Relaxed structures from a DFT study of the As vacancy at the As core of the 90° Shockley partial in GaAs (F-43m)

They can include metastable forms and reference structures, such as a clean host or a free molecule. Learned potentials proposed many of the starting structures, and made any amorphous part.

The defect in the dipole's cell (As287Ga288, charge -3), relaxed in r2SCAN:
575
Lattice="19.6274 -19.6999 0.0151 21.968 19.6999 -0.0305 0 0 16.0337" pbc="T T T"
As 20.415 -16.831 0.03
Ga 22.705 -16.004 0.021
As 15.665 -13.536 0.02
As 22.611 -13.548 0.011
Ga 17.982 -12.717 0.019
As 17.964 -10.252 0.01
As 10.982 -10.227 0.023
Ga 20.284 -9.436 0.004
As 20.328 -6.976 0
Ga 8.592 -6.109 0.023
As 8.498 -3.653 0.024
Ga 3.793 -2.866 0.028
As 18.555 -0.423 -0.007
As 38.096 -0.431 0.045
Ga 1.079 0.408 0.047
As 35.4 2.832 -0.006
Ga 16.65 3.748 -0.008
Ga 23.501 3.695 -0.014
Ga 37.705 3.694 0.002
As 16.715 6.182 -0.004
As 23.598 6.155 -0.01
As 30.6 6.161 0.013
Ga 19.01 6.989 -0.01
Ga 25.935 6.964 -0.005
Ga 32.941 6.982 -0.004
As 19.021 9.436 -0.001
As 25.953 9.431 -0.002
Ga 14.422 10.219 0.019
Ga 21.319 10.263 -0.008
Ga 28.276 10.267 0.014
As 21.27 12.718 -0.002
As 28.242 12.733 0.001
Ga 16.651 13.494 0.022
Ga 23.572 13.541 -0.004
As 23.458 15.997 -0.003
Ga 18.79 16.813 0.019
As 36.17 -3.768 0.071
As 3.429 -0.416 0.094
Ga 7.903 0.397 0.065
Ga 35.728 0.356 0.092
As 14.376 12.651 0.054
Ga 13.896 0.616 0.266
Ga 31.92 0.516 1.248
Ga 11.649 0.608 1.3
Ga 12.178 -6.043 1.946
As 12.243 -3.561 1.853
Ga 28.564 -2.887 1.931
As 29.256 -0.507 1.864
Ga 24.388 0.406 1.916
As 10.972 2.929 1.892
Ga 8.702 7.014 1.937
As 16.954 -16.815 2.034
Ga 19.256 -15.991 2.032
As 19.16 -13.533 2.021
As 26.043 -13.508 1.986
Ga 14.484 -12.712 2.026
Ga 21.465 -12.717 2.013
As 21.439 -10.259 2.005
As 28.307 -10.256 1.974
As 14.477 -10.234 2.014
Ga 30.618 -9.49 1.984
Ga 9.818 -9.381 2.035
Ga 16.807 -9.419 2.017
Ga 23.742 -9.429 1.998
As 30.598 -7.069 1.981
As 16.848 -6.952 2.017
As 23.785 -6.976 1.991
As 9.827 -6.886 2.022
Ga 26.097 -6.16 1.975
Ga 19.186 -6.146 2.006
Ga 32.839 -6.144 2.048
As 5.014 -3.666 2.039
As 19.321 -3.688 2.008
As 26.235 -3.707 1.961
Ga 21.665 -2.857 1.988
Ga 34.981 -2.858 2.039
Ga 14.691 -2.806 1.976
As 22.012 -0.412 1.973
As 34.45 -0.447 2.033
Ga 17.518 0.408 2.024
Ga 39.237 0.424 2.017
As 4.23 2.872 2.01
As 17.728 2.866 1.995
As 24.675 2.861 1.972
As 31.828 2.862 2.018
Ga 27.07 3.639 1.963
Ga 34.201 3.648 2.003
Ga 20.036 3.693 1.993
Ga 6.485 3.752 1.964
Ga 13.216 3.819 1.962
As 20.137 6.15 1.993
As 27.11 6.122 1.991
As 34.132 6.136 1.999
As 13.272 6.236 1.991
Ga 29.457 6.941 2.04
Ga 15.576 6.988 1.999
Ga 22.449 6.98 1.993
As 15.577 9.421 2.012
As 22.475 9.441 1.998
As 29.466 9.437 2.019
Ga 17.866 10.246 2.004
Ga 24.792 10.265 2.001
As 17.817 12.688 2.014
As 24.756 12.729 2.002
Ga 20.098 13.531 2.003
Ga 27.072 13.573 2.008
As 19.981 15.983 2.005
Ga 22.26 16.817 1.999
As 21.935 19.273 2.012
As 32.727 -3.696 2.096
Ga 7.335 -2.789 2.072
As 15.222 -0.397 2.056
Ga 4.633 0.422 2.078
As 7.02 -0.336 2.209
As 11.757 -0.357 3.634
Ga 27.897 0.319 3.777
Ga 11.19 -2.746 3.915
As 25.501 -0.431 3.907
Ga 35.729 0.412 3.928
As 14.291 2.868 3.949
Ga 9.857 3.803 3.921
As 9.847 6.234 3.933
As 20.422 -16.823 4.036
Ga 22.715 -15.998 4.031
As 15.68 -13.529 4.028
As 22.613 -13.545 4.018
Ga 17.995 -12.713 4.025
Ga 24.904 -12.721 4.004
As 10.982 -10.256 4.033
As 17.975 -10.252 4.016
As 24.867 -10.275 4
Ga 27.163 -9.468 3.983
Ga 13.303 -9.382 4.012
Ga 20.292 -9.436 4.009
As 20.339 -6.978 4.002
As 27.168 -7.038 3.987
As 13.324 -6.891 3.987
Ga 29.475 -6.298 3.987
Ga 15.683 -6.105 4.02
Ga 22.656 -6.148 3.991
Ga 8.669 -5.994 4.033
As 29.475 -3.893 3.967
As 22.797 -3.694 3.979
As 36.183 -3.727 4.008
As 15.786 -3.639 4.026
As 8.694 -3.485 4.038
Ga 3.768 -2.874 4.031
Ga 25.127 -2.869 3.952
Ga 18.174 -2.849 4.008
As 3.428 -0.419 4.034
As 38.104 -0.413 4.002
Ga 1.104 0.419 4.022
Ga 14.06 0.395 4.042
Ga 20.907 0.412 4.007
As 28.22 2.779 3.979
As 21.178 2.866 3.989
As 35.422 2.874 4.02
As 7.571 2.999 3.993
Ga 16.588 3.681 3.991
Ga 23.52 3.688 3.974
Ga 37.737 3.706 4.01
As 30.629 6.032 4.041
As 16.686 6.136 3.997
As 23.612 6.155 3.989
Ga 32.946 6.943 4.012
Ga 12.139 7.025 3.99
Ga 18.987 6.96 3.995
Ga 25.949 6.97 3.989
As 12.127 9.45 3.991
As 19.01 9.411 4
As 25.977 9.448 3.998
Ga 14.424 10.25 4
Ga 21.308 10.25 4
Ga 28.306 10.304 4.01
As 14.382 12.687 4.007
As 21.262 12.706 4.003
As 28.302 12.791 4.005
Ga 16.657 13.526 4.004
Ga 23.562 13.532 4.003
As 23.441 15.987 4.003
Ga 18.811 16.831 3.999
As 18.548 -0.409 4.065
Ga 30.65 3.49 4.093
Ga 31.647 -2.891 4.212
Ga 8.06 0.608 4.296
As 31.122 -0.511 4.739
Ga 10.303 0.599 5.327
As 28.886 -0.643 5.792
Ga 24.408 0.412 5.934
As 10.941 2.922 5.901
Ga 19.256 -15.999 6.045
As 19.156 -13.54 6.034
As 26.041 -13.505 6.023
Ga 14.501 -12.705 6.032
Ga 21.462 -12.724 6.025
As 21.43 -10.268 6.017
As 28.31 -10.258 5.988
As 14.483 -10.231 6.013
Ga 30.611 -9.469 6.011
Ga 9.817 -9.393 6.033
Ga 16.814 -9.422 6.018
Ga 23.732 -9.444 6.003
As 16.859 -6.961 6.008
As 23.759 -6.996 6.001
As 30.608 -7.044 6.013
As 9.825 -6.897 6.033
Ga 26.065 -6.2 5.992
Ga 19.195 -6.15 6.005
Ga 12.172 -6.048 6.011
As 26.135 -3.76 5.987
As 4.987 -3.693 6.025
As 19.337 -3.695 5.995
As 12.228 -3.56 6.007
Ga 28.439 -3.033 5.963
Ga 21.683 -2.863 5.984
Ga 35.075 -2.917 6.029
Ga 7.295 -2.806 6.021
As 34.809 -0.457 6.003
As 22.054 -0.421 5.986
Ga 39.257 0.421 5.995
As 4.222 2.877 6.026
As 17.709 2.858 5.996
As 24.663 2.866 5.98
Ga 13.235 3.713 5.961
Ga 20.031 3.68 5.987
Ga 27.037 3.653 5.96
Ga 6.489 3.755 6.022
As 20.133 6.14 5.995
As 27.105 6.13 5.992
As 34.153 6.149 6.024
As 13.259 6.161 5.976
Ga 29.455 6.937 6.013
Ga 8.707 7.005 5.954
Ga 15.554 6.974 5.993
Ga 22.447 6.968 5.99
As 15.564 9.419 5.999
As 22.472 9.429 5.999
As 29.463 9.432 6.011
Ga 17.86 10.235 5.996
Ga 24.788 10.251 5.999
As 17.818 12.681 5.993
As 24.746 12.714 6.003
Ga 20.099 13.532 6.004
Ga 27.058 13.554 5.999
As 19.982 15.987 6.002
Ga 22.264 16.823 6.008
As 21.977 19.285 6.01
As 16.95 -16.82 6.053
Ga 32.901 -6.25 6.055
As 32.856 -3.826 6.109
Ga 14.645 -2.78 6.052
As 6.737 -0.396 6.104
Ga 4.45 0.413 6.075
Ga 17.344 0.414 6.058
Ga 34.239 3.676 6.055
As 14.944 -0.332 6.19
As 31.937 2.773 6.161
Ga 32.523 0.338 6.491
As 10.192 -0.385 7.64
Ga 10.81 -2.771 7.915
As 25.531 -0.428 7.933
Ga 27.938 0.385 7.889
Ga 9.871 3.769 7.921
Ga 22.707 -16.001 8.043
As 15.67 -13.535 8.045
As 22.616 -13.543 8.03
Ga 17.988 -12.716 8.039
Ga 24.899 -12.683 8.016
As 10.979 -10.252 8.044
As 17.964 -10.252 8.029
As 24.876 -10.24 8.01
Ga 13.31 -9.416 8.022
Ga 20.284 -9.437 8.021
Ga 27.182 -9.437 7.993
As 20.325 -6.977 8.017
As 27.204 -6.993 7.998
As 13.354 -6.939 7.993
Ga 22.645 -6.153 8.007
Ga 29.513 -6.2 8.016
Ga 8.589 -6.11 8.036
Ga 15.704 -6.138 8.015
As 29.571 -3.751 8.008
As 36.214 -3.796 8.017
As 8.496 -3.654 8.039
As 15.839 -3.682 8.005
As 22.773 -3.694 8.002
Ga 3.792 -2.865 8.045
Ga 18.204 -2.868 8.002
Ga 25.099 -2.866 7.988
As 18.564 -0.425 7.999
As 38.216 -0.439 8.028
Ga 20.898 0.413 7.97
Ga 35.912 0.38 7.976
As 28.206 2.836 7.973
As 7.626 2.879 8.002
As 21.164 2.865 7.993
As 14.366 2.995 7.996
Ga 16.651 3.745 7.997
Ga 23.505 3.69 7.983
Ga 37.737 3.7 8.042
As 30.606 6.098 8.037
As 9.84 6.201 7.952
As 16.717 6.179 7.993
As 23.597 6.151 7.997
Ga 32.941 6.949 8.029
Ga 12.14 6.978 7.978
Ga 19.012 6.988 7.998
Ga 25.933 6.957 7.997
As 12.133 9.405 7.982
As 19.022 9.434 8.001
As 25.952 9.426 8.005
Ga 14.43 10.208 8.015
Ga 21.32 10.261 8.004
Ga 28.275 10.262 8.01
As 14.397 12.641 8.045
As 21.271 12.717 8.008
As 28.24 12.73 8.007
Ga 16.679 13.468 8.004
Ga 23.573 13.54 8.009
As 23.457 15.996 8.012
Ga 18.831 16.796 8.021
As 20.415 -16.828 8.056
As 3.429 -0.415 8.121
Ga 1.082 0.411 8.086
Ga 7.899 0.398 8.083
As 35.433 2.823 8.062
Ga 30.613 3.6 8.088
Ga 31.887 -3.016 8.194
Ga 13.897 0.613 8.278
As 32.442 -0.639 8.797
Ga 11.65 0.605 9.313
As 12.244 -3.561 9.867
As 34.707 -0.636 9.86
Ga 24.344 0.418 9.932
As 10.973 2.925 9.905
As 19.154 -13.543 10.043
As 26.04 -13.513 10.003
Ga 21.46 -12.723 10.032
As 14.46 -10.265 10.034
As 21.432 -10.267 10.022
As 28.303 -10.269 9.992
Ga 30.616 -9.521 9.999
Ga 9.816 -9.38 10.047
Ga 16.792 -9.438 10.035
Ga 23.735 -9.438 10.016
As 30.605 -7.101 10.001
As 16.838 -6.967 10.034
As 23.768 -6.986 10.01
As 9.826 -6.886 10.035
Ga 19.175 -6.155 10.022
Ga 26.077 -6.177 10.001
Ga 12.178 -6.043 9.961
As 19.308 -3.694 10.023
As 26.174 -3.723 9.994
Ga 35.091 -3.061 10.049
Ga 21.648 -2.861 10.001
Ga 28.488 -2.942 10.015
Ga 14.694 -2.805 9.99
As 28.822 -0.486 9.975
As 21.985 -0.414 9.988
Ga 17.526 0.409 10.034
As 4.229 2.868 10.03
As 17.73 2.868 10.006
As 24.652 2.868 9.986
Ga 6.484 3.747 9.982
Ga 20.039 3.693 10.004
Ga 27.034 3.657 10.005
Ga 13.217 3.813 9.974
As 27.097 6.135 10.003
As 34.092 6.062 10.033
As 13.275 6.228 10.001
As 20.136 6.151 10.006
Ga 8.7 7.003 9.953
Ga 15.584 6.965 10.001
Ga 22.45 6.977 10.006
Ga 29.438 6.968 10.032
As 15.59 9.391 10.002
As 22.472 9.439 10.012
As 29.458 9.454 10.016
Ga 17.874 10.231 10.011
Ga 24.79 10.262 10.012
As 17.83 12.672 10.015
As 24.752 12.727 10.017
Ga 20.107 13.521 10.019
Ga 27.069 13.571 10.018
As 19.991 15.974 10.026
Ga 22.265 16.813 10.02
As 16.953 -16.828 10.076
Ga 19.257 -15.999 10.062
Ga 14.453 -12.755 10.05
Ga 32.891 -6.318 10.099
As 5.01 -3.668 10.055
Ga 7.333 -2.791 10.088
As 15.228 -0.397 10.068
Ga 4.628 0.418 10.105
Ga 39.204 0.41 10.078
Ga 34.128 3.542 10.068
As 21.915 19.268 10.05
As 32.839 -3.9 10.219
As 7.017 -0.339 10.229
As 31.686 2.792 10.176
Ga 31.066 0.394 10.536
As 11.762 -0.357 11.648
Ga 11.193 -2.744 11.929
Ga 27.669 0.406 11.916
Ga 9.857 3.791 11.936
As 9.844 6.219 11.948
As 22.607 -13.553 12.035
Ga 17.97 -12.737 12.044
Ga 24.899 -12.731 12.022
As 17.958 -10.272 12.034
As 24.857 -10.287 12.016
As 10.979 -10.247 12.046
Ga 20.277 -9.45 12.026
Ga 27.154 -9.489 12.001
Ga 13.3 -9.382 12.029
As 27.153 -7.06 12.003
As 20.322 -6.99 12.02
As 13.324 -6.89 12.002
Ga 29.467 -6.352 12.004
Ga 22.636 -6.158 12.01
Ga 15.681 -6.106 12.037
Ga 8.669 -5.991 12.046
As 29.462 -3.947 11.99
As 22.759 -3.703 12.001
As 15.784 -3.639 12.043
Ga 25.077 -2.878 11.989
Ga 18.171 -2.848 12.027
As 25.363 -0.425 11.973
As 37.973 -0.446 12.025
Ga 20.899 0.416 12.033
As 28.174 2.836 12.024
As 14.293 2.868 11.965
As 21.17 2.869 12.009
As 7.571 2.99 12.009
Ga 16.592 3.681 12.008
Ga 23.51 3.692 12.002
Ga 37.692 3.662 12.038
As 16.686 6.135 12.015
As 23.607 6.158 12.008
Ga 12.137 6.999 12.004
Ga 18.988 6.96 12.014
Ga 25.944 6.976 12.013
Ga 32.931 6.954 12.039
As 12.129 9.417 12.004
As 19.007 9.414 12.022
As 25.973 9.453 12.014
Ga 14.449 10.145 12.015
Ga 21.307 10.248 12.02
Ga 28.299 10.314 12.019
As 14.437 12.551 12.031
As 21.258 12.704 12.028
As 28.3 12.798 12.016
Ga 16.684 13.457 12.03
Ga 23.56 13.528 12.022
As 23.436 15.984 12.028
Ga 18.823 16.811 12.027
As 20.425 -16.832 12.06
Ga 22.715 -16.004 12.051
As 15.648 -13.566 12.052
As 36.23 -3.807 12.061
As 8.695 -3.484 12.052
Ga 3.765 -2.88 12.052
As 3.414 -0.426 12.058
As 18.542 -0.406 12.085
Ga 1.083 0.408 12.059
Ga 14.066 0.396 12.056
Ga 35.518 0.353 12.082
As 35.353 2.82 12.084
As 30.579 6.153 12.055
Ga 31.668 -3.04 12.225
Ga 30.605 3.676 12.209
Ga 8.065 0.601 12.312
As 31.183 -0.643 12.872
Ga 10.308 0.596 13.343
As 28.848 -0.662 13.758
As 10.942 2.919 13.919
As 19.145 -13.552 14.049
As 26.034 -13.517 14.039
Ga 14.468 -12.721 14.05
Ga 21.452 -12.734 14.04
As 21.421 -10.277 14.032
As 28.298 -10.285 14.003
As 14.474 -10.241 14.028
Ga 23.722 -9.453 14.018
Ga 30.601 -9.514 14.022
Ga 9.817 -9.377 14.048
Ga 16.804 -9.43 14.035
As 30.597 -7.103 14.02
As 16.854 -6.966 14.025
As 23.745 -7.006 14.015
As 9.826 -6.885 14.048
Ga 32.91 -6.388 14.033
Ga 19.189 -6.154 14.025
Ga 26.05 -6.214 14.006
Ga 12.174 -6.041 14.026
As 26.106 -3.773 13.997
As 4.99 -3.697 14.044
As 19.327 -3.698 14.018
As 12.23 -3.555 14.024
Ga 28.409 -3.066 13.97
Ga 21.669 -2.865 14.017
Ga 7.297 -2.809 14.038
As 22.023 -0.421 14.028
Ga 24.361 0.425 14.022
Ga 39.153 0.396 14.035
As 4.224 2.87 14.042
As 17.707 2.864 14.019
As 24.644 2.876 14.016
Ga 6.489 3.746 14.039
Ga 13.236 3.709 13.98
Ga 20.03 3.683 14.012
Ga 27.016 3.668 14.021
As 20.131 6.143 14.017
As 27.095 6.146 14.024
As 34.122 6.124 14.037
As 13.259 6.156 13.998
Ga 8.701 6.985 13.969
Ga 15.559 6.958 14.025
Ga 22.447 6.969 14.014
Ga 29.429 7.004 14.049
As 15.569 9.396 14.046
As 22.471 9.43 14.021
As 29.452 9.479 14.033
Ga 17.86 10.231 14.03
Ga 24.788 10.252 14.021
As 24.745 12.713 14.023
Ga 20.093 13.533 14.032
Ga 27.06 13.549 14.02
As 19.972 15.989 14.045
Ga 22.254 16.823 14.034
As 21.913 19.279 14.03
As 16.936 -16.836 14.066
Ga 19.244 -16.011 14.058
As 32.884 -4.01 14.077
Ga 35.074 -3.013 14.062
Ga 14.646 -2.776 14.07
As 6.741 -0.4 14.12
Ga 4.455 0.407 14.088
Ga 17.342 0.418 14.081
As 31.784 2.656 14.098
Ga 34.045 3.626 14.074
As 17.814 12.677 14.05
As 34.627 -0.608 14.164
As 14.944 -0.328 14.209
Ga 32.299 -0.607 15.103
As 10.196 -0.385 15.656
Ga 10.812 -2.771 15.933
Ga 9.872 3.768 15.94
Ga 24.893 -12.691 16.031
As 24.866 -10.252 16.024
Ga 27.17 -9.455 16.006
Ga 13.314 -9.402 16.034
As 27.186 -7.02 16.004
As 13.357 -6.929 16.008
Ga 22.648 -6.151 16.026
Ga 29.49 -6.238 16.01
Ga 15.707 -6.133 16.032
As 29.563 -3.82 15.965
As 15.839 -3.678 16.024
As 22.783 -3.693 16.022
Ga 18.203 -2.866 16.027
Ga 25.112 -2.858 16.014
Ga 31.818 -2.895 15.96
As 25.586 -0.427 15.955
Ga 28.052 0.347 15.961
Ga 20.885 0.416 16.01
As 28.246 2.829 15.985
As 7.627 2.877 16.02
As 21.161 2.867 16.02
As 14.365 2.998 16.018
Ga 30.657 3.685 15.993
As 9.839 6.2 15.971
Ga 12.139 6.978 15.999
As 12.129 9.404 16.006
